Relaxed structures from a DFT study of interstitial Zn at the As core of the 90° Shockley partial in GaAs (F-43m)

They can include metastable forms and reference structures, such as a clean host or a free molecule. Learned potentials proposed many of the starting structures, and made any amorphous part.

The defect in the dipole's cell (As288Ga288Zn, charge -3, net moment 1 μB), relaxed in r2SCAN:
577
Lattice="19.6274 -19.6999 0.0151 21.968 19.6999 -0.0305 0 0 16.0337" pbc="T T T"
As 20.436 -16.826 0.021
Ga 22.721 -15.994 0.02
As 15.68 -13.538 0.019
As 22.621 -13.538 0.016
Ga 17.995 -12.714 0.021
Ga 24.9 -12.675 0.009
As 10.973 -10.272 0.021
As 17.96 -10.252 0.017
As 24.866 -10.237 0.008
Ga 20.278 -9.435 0.016
As 20.301 -6.979 0.019
As 27.169 -7.001 0.004
Ga 22.616 -6.153 0.019
Ga 29.471 -6.212 0.015
Ga 8.593 -6.121 0.02
Ga 15.688 -6.142 0.009
As 29.504 -3.789 0.007
As 8.503 -3.661 0.023
As 15.811 -3.685 0.006
As 22.716 -3.699 0.027
As 36.232 -3.741 0.02
Ga 31.811 -3.027 0.045
Ga 3.821 -2.865 0.018
Ga 18.169 -2.869 0.015
Ga 25.032 -2.866 0.029
As 18.5 -0.424 0.015
As 38.268 -0.427 0.019
Ga 1.146 0.417 0.032
Ga 20.822 0.42 0.012
As 28.137 2.813 -0.002
As 35.454 2.813 0.009
As 21.129 2.87 0.011
As 14.352 3.011 -0.001
Ga 30.584 3.548 0.03
Ga 23.47 3.695 0.017
Ga 37.751 3.697 0.001
Ga 16.634 3.761 0.008
As 30.595 6.059 -0.006
As 16.707 6.195 0.006
As 23.58 6.156 0.006
Ga 32.934 6.926 0.001
Ga 19.001 7.002 0.001
Ga 25.914 6.966 0.009
As 12.13 9.44 -0.015
As 19.022 9.448 -0.002
As 25.946 9.431 0
Ga 14.433 10.224 0.006
Ga 28.274 10.248 0.004
Ga 21.321 10.27 -0.006
As 14.412 12.653 0.023
As 21.285 12.723 -0.012
As 28.248 12.716 -0.007
Ga 16.683 13.518 -0.003
Ga 23.587 13.545 -0.012
As 23.488 15.999 -0.018
Ga 18.862 16.814 -0.009
As 31.954 -0.624 0.062
As 3.482 -0.412 0.086
As 25.252 -0.411 0.059
Ga 7.916 0.405 0.064
Ga 27.582 0.389 0.073
Ga 35.935 0.35 0.147
Ga 13.867 0.631 0.282
Ga 11.63 0.624 1.315
Ga 12.168 -6.054 1.949
As 12.228 -3.57 1.86
As 10.962 2.947 1.905
As 16.993 -16.823 2.028
Ga 19.286 -15.986 2.028
As 19.173 -13.531 2.022
As 26.048 -13.494 1.997
Ga 14.464 -12.754 2.023
Ga 21.475 -12.71 2.019
As 14.46 -10.268 2.015
As 21.436 -10.255 2.017
As 28.308 -10.238 1.995
Ga 30.616 -9.465 2.005
Ga 9.812 -9.403 2.028
Ga 16.79 -9.436 2.023
Ga 23.737 -9.421 2.017
As 16.823 -6.967 2.03
As 23.759 -6.972 2.018
As 30.603 -7.043 2.01
As 9.823 -6.906 2.018
Ga 19.158 -6.153 2.027
Ga 26.066 -6.153 2.011
Ga 32.893 -6.235 2.041
As 5.033 -3.671 2.03
As 19.272 -3.695 2.038
As 26.157 -3.705 2.017
Ga 21.607 -2.861 2.035
Ga 28.472 -2.9 2.019
Ga 14.666 -2.808 1.989
Ga 35.121 -2.821 2.015
As 28.734 -0.451 2.023
As 34.619 -0.445 2.011
Ga 17.472 0.413 2.044
Ga 39.361 0.424 2.007
As 4.243 2.877 2.009
As 17.705 2.871 2.011
As 24.613 2.869 2.022
Ga 34.181 3.54 2.013
Ga 20.011 3.701 2.017
Ga 27.008 3.658 2.026
Ga 6.494 3.765 1.969
Ga 13.205 3.837 1.975
As 27.08 6.132 2.011
As 34.105 6.054 1.999
As 20.123 6.158 2.006
As 13.266 6.255 2.003
Ga 29.441 6.91 2.018
Ga 8.705 7.033 1.953
Ga 15.572 7.001 2.008
Ga 22.435 6.987 2.008
As 15.581 9.434 2.01
As 22.472 9.446 2.001
As 29.462 9.41 2.003
Ga 17.87 10.259 2.001
Ga 24.788 10.27 2.001
As 17.837 12.701 1.997
As 24.764 12.732 1.996
Ga 20.123 13.532 1.994
Ga 27.082 13.566 2
As 20.028 15.978 1.988
Ga 22.303 16.816 1.988
As 22.035 19.275 2.001
As 32.896 -3.818 2.068
Ga 7.349 -2.789 2.069
As 15.185 -0.397 2.068
As 21.864 -0.409 2.055
Ga 31.118 0.336 2.115
Ga 4.67 0.429 2.077
Ga 24.195 0.428 2.064
As 31.735 2.744 2.051
As 7.05 -0.333 2.212
As 11.738 -0.358 3.637
Ga 35.93 0.355 3.849
Ga 11.179 -2.749 3.919
Ga 9.855 3.819 3.935
As 9.847 6.25 3.949
As 20.449 -16.821 4.032
Ga 22.735 -15.988 4.032
As 15.686 -13.54 4.022
As 22.624 -13.535 4.024
Ga 18 -12.714 4.023
Ga 24.912 -12.704 4.016
As 10.975 -10.274 4.026
As 17.969 -10.254 4.022
As 24.869 -10.258 4.017
Ga 13.294 -9.396 4.01
Ga 20.286 -9.433 4.021
Ga 27.164 -9.445 4.004
As 20.319 -6.977 4.022
As 27.162 -7.014 4.014
As 13.31 -6.904 3.989
Ga 29.465 -6.255 4.012
Ga 15.663 -6.111 4.031
Ga 22.634 -6.142 4.022
Ga 8.67 -6.008 4.028
As 29.479 -3.846 4.021
As 22.749 -3.691 4.024
As 36.249 -3.742 3.995
As 15.751 -3.644 4.044
As 8.697 -3.498 4.036
Ga 3.798 -2.877 4.026
Ga 18.129 -2.85 4.038
Ga 25.071 -2.859 4.027
As 3.479 -0.419 4.032
As 25.351 -0.415 4.034
As 38.271 -0.423 3.998
Ga 1.167 0.425 4.021
As 28.147 2.803 4.04
As 35.456 2.815 4.005
As 14.274 2.879 3.963
As 21.133 2.875 4.023
As 7.574 3.008 3.999
Ga 16.571 3.689 4.007
Ga 23.474 3.707 4.021
Ga 37.752 3.697 3.992
As 16.678 6.143 4.007
As 30.6 6.059 4.04
As 23.588 6.17 4.011
Ga 32.936 6.925 4.002
Ga 12.137 7.042 4.006
Ga 18.978 6.971 4.008
Ga 25.924 6.986 4.008
As 19.011 9.422 4.001
As 12.13 9.466 4.007
As 25.967 9.457 4.002
Ga 14.438 10.235 4.013
Ga 21.31 10.255 4.004
Ga 28.302 10.289 3.998
As 14.419 12.661 4.018
As 21.279 12.708 3.999
As 28.307 12.777 3.996
Ga 16.691 13.52 3.999
Ga 23.578 13.533 3.999
As 23.474 15.987 3.995
Ga 18.876 16.819 3.991
Ga 31.745 -3.023 4.066
As 18.453 -0.404 4.106
Ga 27.715 0.34 4.077
Ga 14.031 0.404 4.053
Ga 20.786 0.427 4.073
Ga 30.579 3.549 4.067
Ga 8.08 0.621 4.299
As 31.405 -0.642 4.352
Ga 10.312 0.614 5.339
As 34.942 -0.448 5.903
As 10.939 2.937 5.915
As 16.979 -16.824 6.033
Ga 19.279 -15.992 6.036
As 19.169 -13.533 6.031
As 26.048 -13.489 6.034
Ga 14.501 -12.713 6.021
Ga 21.473 -12.712 6.03
As 21.434 -10.255 6.027
As 14.477 -10.24 6.011
As 28.312 -10.237 6.007
Ga 9.812 -9.403 6.027
Ga 16.806 -9.425 6.023
Ga 23.736 -9.421 6.019
Ga 30.613 -9.445 6.027
As 16.841 -6.965 6.019
As 23.76 -6.972 6.026
As 30.607 -7.021 6.028
As 9.82 -6.908 6.031
Ga 32.909 -6.251 6.04
Ga 19.175 -6.15 6.025
Ga 26.069 -6.156 6.021
Ga 12.162 -6.057 6.012
As 5.011 -3.703 6.02
As 19.295 -3.696 6.023
As 26.157 -3.714 6.03
As 12.211 -3.568 6.011
Ga 21.633 -2.861 6.027
Ga 28.453 -2.873 6.004
Ga 35.109 -2.91 5.987
Ga 7.311 -2.812 6.021
As 28.978 -0.508 5.969
As 21.937 -0.413 6.038
Ga 24.267 0.424 6.031
Ga 39.35 0.424 5.997
As 4.241 2.884 6.025
As 17.677 2.869 6.021
As 24.611 2.876 6.023
Ga 13.227 3.732 5.978
Ga 19.998 3.696 6.019
Ga 26.985 3.684 6.014
Ga 34.241 3.657 6.008
Ga 6.5 3.77 6.029
As 34.153 6.132 6.005
As 13.254 6.181 5.995
As 20.115 6.155 6.015
As 27.072 6.153 6.014
Ga 8.71 7.027 5.97
Ga 15.555 6.973 6.007
Ga 22.431 6.981 6.013
Ga 29.422 6.952 6.014
As 15.577 9.41 6.008
As 22.468 9.438 6.008
As 29.454 9.437 6.008
Ga 17.869 10.239 6.004
Ga 24.785 10.257 6.006
As 17.842 12.682 5.993
As 24.756 12.715 6.001
Ga 20.125 13.531 6.003
Ga 27.071 13.541 5.996
As 20.034 15.982 5.996
Ga 22.31 16.825 6.003
As 22.058 19.289 6.013
As 32.884 -3.829 6.055
Ga 14.615 -2.779 6.068
As 6.768 -0.399 6.103
Ga 4.495 0.421 6.068
Ga 17.267 0.427 6.093
As 31.915 2.774 6.068
As 14.883 -0.326 6.212
Ga 32.637 0.371 6.174
As 10.203 -0.382 7.644
Ga 10.808 -2.773 7.921
Ga 27.755 0.366 7.919
Ga 35.951 0.365 7.925
Ga 9.87 3.788 7.935
As 20.447 -16.822 8.042
Ga 22.73 -15.987 8.04
As 15.68 -13.535 8.031
As 22.629 -13.529 8.034
Ga 17.997 -12.711 8.035
Ga 24.908 -12.663 8.025
As 10.973 -10.265 8.035
As 17.965 -10.249 8.032
As 24.879 -10.221 8.025
Ga 13.303 -9.424 8.017
Ga 20.284 -9.43 8.032
Ga 27.182 -9.412 8.011
As 20.313 -6.973 8.034
As 27.201 -6.97 8.023
As 13.341 -6.948 7.995
Ga 29.508 -6.173 8.032
Ga 8.593 -6.119 8.037
Ga 15.687 -6.141 8.024
Ga 22.632 -6.144 8.031
As 36.247 -3.781 7.982
As 8.502 -3.66 8.041
As 15.807 -3.684 8.021
As 22.743 -3.69 8.036
As 29.55 -3.731 8.023
Ga 3.827 -2.868 8.041
Ga 18.164 -2.867 8.027
Ga 25.067 -2.853 8.026
As 18.486 -0.421 8.025
As 25.37 -0.411 8.022
As 38.269 -0.433 8.002
Ga 20.803 0.426 8.013
As 28.149 2.826 8
As 35.453 2.813 8.009
As 7.63 2.887 8.008
As 21.126 2.874 8.024
As 14.35 3.011 8.016
Ga 30.568 3.585 8.015
Ga 23.468 3.704 8.021
Ga 37.756 3.702 8.01
Ga 16.632 3.763 8.024
As 30.593 6.084 8.006
As 9.84 6.221 7.968
As 16.706 6.197 8.018
As 23.577 6.163 8.02
Ga 32.931 6.937 8.003
Ga 12.135 7.007 7.997
Ga 19 7.002 8.019
Ga 25.913 6.971 8.019
As 12.129 9.437 8.005
As 19.022 9.447 8.015
As 25.945 9.434 8.016
Ga 14.437 10.208 8.013
Ga 28.274 10.25 8.017
Ga 21.322 10.267 8.013
As 14.419 12.633 8.02
As 21.289 12.718 8.008
As 28.248 12.718 8.01
Ga 16.695 13.483 7.993
Ga 23.591 13.541 8.009
As 23.495 15.995 8.005
Ga 18.868 16.802 7.996
Ga 31.869 -3.01 8.11
As 3.5 -0.413 8.116
Ga 1.174 0.423 8.068
Ga 7.917 0.405 8.084
Ga 13.864 0.632 8.301
As 32.402 -0.616 8.462
Ga 11.629 0.624 9.335
As 34.683 -0.598 9.761
As 12.228 -3.569 9.877
As 10.962 2.946 9.923
As 16.995 -16.82 10.034
Ga 19.291 -15.984 10.043
As 19.174 -13.529 10.037
As 26.048 -13.493 10.014
Ga 14.463 -12.755 10.034
Ga 21.477 -12.707 10.035
As 14.458 -10.268 10.029
As 21.439 -10.252 10.033
As 28.303 -10.24 10.011
Ga 30.608 -9.472 10.024
Ga 9.812 -9.4 10.043
Ga 16.79 -9.437 10.037
Ga 23.741 -9.416 10.033
As 16.823 -6.967 10.043
As 23.768 -6.967 10.033
As 30.595 -7.048 10.034
As 9.823 -6.904 10.035
Ga 19.158 -6.153 10.037
Ga 12.168 -6.053 9.965
Ga 26.077 -6.145 10.028
As 19.273 -3.694 10.045
As 26.17 -3.695 10.029
Ga 35.108 -3.008 9.988
Ga 21.608 -2.859 10.032
Ga 28.49 -2.897 10.039
Ga 14.666 -2.807 10.005
As 21.866 -0.408 10.031
As 28.735 -0.443 9.995
Ga 24.2 0.429 9.992
Ga 39.334 0.427 10.001
As 31.697 2.775 10.049
As 4.246 2.877 10.029
As 17.704 2.873 10.027
As 24.613 2.871 10.022
Ga 34.151 3.551 9.998
Ga 20.01 3.703 10.032
Ga 27.005 3.663 10.019
Ga 6.495 3.766 9.987
Ga 13.205 3.834 9.993
As 27.079 6.137 10.021
As 34.098 6.061 10.004
As 20.122 6.161 10.025
As 13.267 6.252 10.02
Ga 29.436 6.922 10.028
Ga 8.703 7.031 9.97
Ga 15.574 6.995 10.024
Ga 22.435 6.986 10.026
As 15.583 9.426 10.023
As 22.472 9.445 10.021
As 29.461 9.417 10.019
Ga 17.871 10.253 10.02
Ga 24.788 10.268 10.02
As 17.836 12.697 10.013
As 24.765 12.729 10.017
Ga 20.123 13.526 10.011
Ga 27.083 13.564 10.019
As 20.024 15.975 10
Ga 22.301 16.815 10.004
As 22.014 19.275 10.014
Ga 32.905 -6.329 10.058
As 32.886 -3.928 10.098
As 5.036 -3.673 10.052
Ga 7.351 -2.79 10.09
As 15.185 -0.396 10.085
Ga 4.677 0.429 10.104
Ga 17.471 0.416 10.059
As 7.055 -0.333 10.234
Ga 31.036 0.386 10.196
As 11.742 -0.358 11.658
Ga 11.182 -2.749 11.937
As 38.165 -0.429 11.939
Ga 35.784 0.386 11.873
As 20.447 -16.822 12.048
Ga 22.735 -15.988 12.049
As 15.674 -13.552 12.034
As 22.623 -13.535 12.04
Ga 17.993 -12.723 12.038
Ga 24.913 -12.702 12.032
As 10.975 -10.272 12.041
As 17.962 -10.262 12.036
As 24.872 -10.255 12.034
Ga 13.296 -9.396 12.025
Ga 20.28 -9.44 12.035
Ga 27.17 -9.436 12.021
As 20.31 -6.983 12.035
As 27.172 -7.001 12.034
As 13.311 -6.904 12.005
Ga 29.478 -6.218 12.037
Ga 15.665 -6.111 12.046
Ga 22.623 -6.149 12.031
Ga 8.671 -6.01 12.047
As 22.73 -3.695 12.029
As 36.236 -3.747 12.027
Ga 3.794 -2.877 12.043
Ga 18.133 -2.85 12.048
Ga 25.048 -2.863 12.023
As 3.464 -0.42 12.049
As 25.267 -0.406 11.992
Ga 1.145 0.421 12.037
Ga 27.591 0.408 11.959
As 35.421 2.835 11.992
As 14.276 2.879 11.981
As 21.136 2.873 12.035
As 7.574 3.007 12.017
Ga 16.573 3.689 12.026
Ga 23.477 3.701 12.029
Ga 37.75 3.683 11.997
Ga 9.855 3.818 11.953
As 16.679 6.144 12.027
As 9.846 6.248 11.965
As 23.59 6.165 12.027
Ga 32.937 6.928 12.015
Ga 12.136 7.037 12.022
Ga 18.978 6.972 12.029
Ga 25.926 6.981 12.025
As 19.008 9.426 12.025
As 12.129 9.46 12.023
As 25.968 9.453 12.021
Ga 14.444 10.206 12.036
Ga 21.309 10.254 12.024
Ga 28.302 10.287 12.019
As 14.427 12.625 12.046
As 21.274 12.709 12.019
As 28.308 12.775 12.016
Ga 16.688 13.507 12.019
Ga 23.575 13.532 12.017
As 23.468 15.987 12.012
Ga 18.862 16.815 11.993
As 29.504 -3.79 12.055
As 15.754 -3.644 12.058
As 8.7 -3.5 12.055
Ga 31.804 -3.016 12.086
As 31.999 -0.61 12.141
As 18.465 -0.404 12.113
Ga 14.037 0.403 12.073
Ga 20.802 0.423 12.069
As 28.138 2.828 12.051
Ga 30.58 3.58 12.071
As 30.593 6.078 12.058
Ga 8.083 0.621 12.319
Ga 10.314 0.614 13.358
As 10.941 2.938 13.933
As 16.958 -16.83 14.044
Ga 19.266 -16.004 14.048
As 19.156 -13.546 14.047
Ga 14.51 -12.708 14.041
Ga 21.46 -12.727 14.045
As 21.416 -10.274 14.043
As 14.48 -10.238 14.027
As 28.308 -10.24 14.023
Ga 9.813 -9.408 14.047
Ga 16.808 -9.425 14.04
Ga 23.715 -9.448 14.035
Ga 30.61 -9.449 14.039
As 16.84 -6.965 14.035
As 23.717 -7.008 14.04
As 30.602 -7.025 14.045
As 9.822 -6.912 14.049
Ga 19.172 -6.152 14.04
Ga 26.017 -6.215 14.037
Ga 12.165 -6.058 14.03
As 26.045 -3.789 14.045
As 5.009 -3.704 14.036
As 19.29 -3.698 14.038
As 12.216 -3.569 14.029
Ga 28.327 -3.02 14.048
Ga 21.626 -2.865 14.041
Ga 35.107 -2.922 14.042
Ga 7.31 -2.812 14.037
As 28.27 -0.602 14.027
As 35.096 -0.453 14.028
Ga 24.249 0.429 14.042
Ga 39.258 0.413 13.996
As 4.239 2.882 14.041
As 17.682 2.867 14.039
As 24.605 2.875 14.041
Ga 13.229 3.732 13.995
Ga 20.003 3.69 14.036
Ga 26.976 3.678 14.044
Ga 34.261 3.687 14.042
Ga 6.499 3.769 14.045
As 27.072 6.147 14.035
As 13.255 6.181 14.012
As 20.118 6.151 14.032
As 34.16 6.152 14.023
Ga 29.422 6.949 14.044
Ga 8.709 7.024 13.985
Ga 15.556 6.971 14.031
Ga 22.434 6.975 14.031
As 15.577 9.409 14.04
As 22.469 9.434 14.026
As 29.455 9.433 14.03
Ga 17.865 10.25 14.027
Ga 24.785 10.254 14.024
As 17.831 12.698 14.027
As 24.755 12.713 14.018
Ga 20.115 13.54 14.019
Ga 27.07 13.54 14.014
As 20.015 15.994 14.011
Ga 22.295 16.829 14.013
As 21.997 19.289 14.008
As 26.046 -13.491 14.05
Ga 32.911 -6.275 14.059
As 32.893 -3.858 14.074
Ga 14.621 -2.779 14.085
Zn 30.546 -0.534 14.125
As 6.765 -0.4 14.117
As 21.928 -0.418 14.05
Ga 4.49 0.419 14.08
Ga 17.286 0.424 14.109
Ga 32.9 0.505 14.145
As 31.934 2.813 14.067
As 14.897 -0.327 14.229
As 10.202 -0.383 15.66
Ga 10.809 -2.774 15.937
Ga 13.303 -9.427 16.037
Ga 27.168 -9.434 16.029
As 13.342 -6.95 16.013
As 7.631 2.888 16.024
Ga 9.87 3.79 15.951
As 9.84 6.223 15.985
Ga 12.136 7.01 16.012
